Relaxed point defects in TiTaC2 (P4/mmm)

Each is one defect in a periodic cell, named by the atoms that it adds and removes. Nearby atoms may have rearranged, and its site needn't be the most stable one. Unless it was free, the lattice is the bulk crystal's, which may come from another functional.

B in place of one C atom (BC33Ta17Ti17), relaxed in r2SCAN:
68
Lattice="3.1152 0 8.7829 6.2303 -6.2303 -4.3915 9.3455 3.1152 0" pbc="T T T"
Ta 7.799 -4.662 -2.196
Ta 10.903 -4.673 -2.196
C 6.231 -3.107 -2.196
C 9.35 -3.109 -2.196
C 12.453 -3.115 -2.196
B 15.576 -3.115 -2.196
Ta 7.784 -1.557 -2.194
Ta 10.907 -1.556 -2.194
Ta 14.008 -1.546 -2.195
C 7.793 -4.668 0.005
C 10.904 -4.673 0.001
Ti 6.231 -3.12 -0.001
Ti 9.346 -3.115 0
Ti 12.465 -3.116 -0.002
Ti 15.577 -3.117 0.018
C 4.673 -1.557 0
C 7.788 -1.558 0
C 10.903 -1.558 0
C 14.014 -1.553 0.005
Ti 3.111 0.001 0.002
Ti 6.229 0 0
Ti 9.345 0.005 0.001
Ti 12.461 0 0
C 7.783 1.553 -0.005
C 10.907 1.553 -0.005
Ta 7.79 -4.673 2.195
Ta 10.904 -4.671 2.196
C 6.23 -3.113 2.196
C 9.346 -3.115 2.196
C 12.46 -3.115 2.196
C 15.574 -3.115 2.2
Ta 4.668 -1.559 2.194
Ta 7.792 -1.558 2.194
Ta 10.902 -1.556 2.195
Ta 14.021 -1.562 2.194
C 3.123 0 2.196
C 6.226 -0.006 2.196
C 9.345 -0.008 2.196
C 12.466 -0.006 2.198
Ta 7.777 1.547 2.196
Ta 10.913 1.546 2.195
C 7.783 -4.668 4.386
C 10.908 -4.668 4.387
Ti 6.232 -3.117 4.39
Ti 9.346 -3.117 4.393
Ti 12.461 -3.115 4.391
Ti 15.579 -3.116 4.396
C 4.673 -1.558 4.392
C 7.788 -1.558 4.391
C 10.903 -1.557 4.392
C 14.018 -1.557 4.391
Ti 3.112 0.001 4.387
Ti 6.229 0 4.392
Ti 9.344 0.002 4.39
Ti 12.459 0.002 4.393
C 7.783 1.553 4.396
C 10.908 1.553 4.397
C 6.225 -3.11 6.585
Ta 4.67 -1.553 6.589
Ta 7.788 -1.559 6.588
C 3.117 0 6.583
C 6.231 0 6.587
C 9.345 0 6.587
C 12.461 -0.002 6.587
Ta 7.787 1.555 6.587
Ta 10.901 1.558 6.588
Ti 3.114 0.002 8.765
C 7.787 1.558 8.782
